Relaxed structures: InAs/In0.4375Al0.375Ga0.1875As on InP(001)

Each layer is strained to the substrate's lattice, and an alloy is one quasirandom cell.

A superlattice of the two layers (Al11As48Ga4In33), relaxed in r2SCAN:
96
Lattice="8.3226 0 0 0 8.3226 0 0 0 36.3261" pbc="T T T"
In 4.178 4.182 0.811
In 8.303 4.18 0.764
In 4.179 8.308 0.768
In 8.305 8.308 0.763
As 2.079 0.004 2.331
As 2.067 4.161 2.347
As 6.254 4.18 2.388
As 6.244 8.307 2.372
In 2.078 2.078 3.931
In 6.246 2.078 3.941
In 2.077 6.248 3.929
In 6.246 6.248 3.975
As 0.004 2.08 5.526
As 4.159 2.082 5.521
As 0.013 6.246 5.538
As 4.149 6.244 5.531
In 0.004 0.005 7.116
In 4.158 0.004 7.113
In 0.004 4.16 7.115
In 4.158 4.16 7.113
As 2.08 0.003 8.7
As 6.242 0.002 8.695
As 2.081 4.162 8.704
As 6.242 4.163 8.699
In 2.077 2.08 10.284
In 6.245 2.08 10.284
In 2.078 6.246 10.285
In 6.245 6.246 10.284
As 0.002 2.079 11.874
As 4.159 2.071 11.861
As 0 6.246 11.879
As 4.161 6.254 11.865
In 4.156 4.16 13.425
In 0.004 0.004 13.469
In 4.157 0.004 13.465
In 0.004 4.16 13.46
As 6.24 0.013 15.048
As 6.223 4.15 15.013
As 2.099 4.16 15.032
As 2.082 0.001 15.066
In 2.103 2.096 16.637
In 6.219 2.097 16.632
In 2.104 6.227 16.634
In 6.221 6.228 16.588
As 8.32 2.172 18.193
As 8.3 6.148 18.163
As 4.188 6.245 18.245
As 4.162 2.074 18.276
Al 4.183 4.172 19.603
Al 8.299 4.173 19.607
Al 4.183 8.308 19.621
In 8.294 8.309 19.65
As 2.084 4.238 20.923
As 6.237 4.148 21.023
As 2.194 8.237 21.049
As 6.119 0.012 21.149
Ga 2.121 6.199 22.417
Al 6.212 6.208 22.428
In 2.117 2.116 22.483
Al 6.205 2.115 22.489
As 0.006 6.234 23.719
As 4.166 6.126 23.838
As 8.224 2.076 23.888
As 4.262 2.186 24.007
Al 4.174 4.216 25.393
In 8.31 4.217 25.392
In 4.175 8.259 25.393
In 8.311 8.254 25.391
As 2.189 4.257 26.849
As 6.132 4.272 26.87
As 2.082 8.225 26.966
As 6.242 8.217 26.989
In 2.12 2.116 28.386
In 6.202 2.12 28.389
Ga 2.119 6.203 28.374
Ga 6.208 6.205 28.38
As 8.313 6.12 29.701
As 4.176 6.234 29.826
As 0.001 2.196 29.905
As 4.158 2.08 30.032
In 8.299 8.261 31.24
Al 4.178 4.211 31.287
Al 8.304 4.218 31.272
Al 4.18 8.267 31.284
As 2.077 4.284 32.605
As 6.243 4.19 32.691
As 2.167 8.21 32.68
As 6.15 8.305 32.77
In 2.095 2.104 34.087
Al 6.226 2.102 34.089
Ga 2.096 6.228 34.12
Al 6.228 6.23 34.121
As 8.22 2.084 35.522
As -0.001 6.244 35.462
As 4.164 6.223 35.497
As 4.265 2.104 35.558
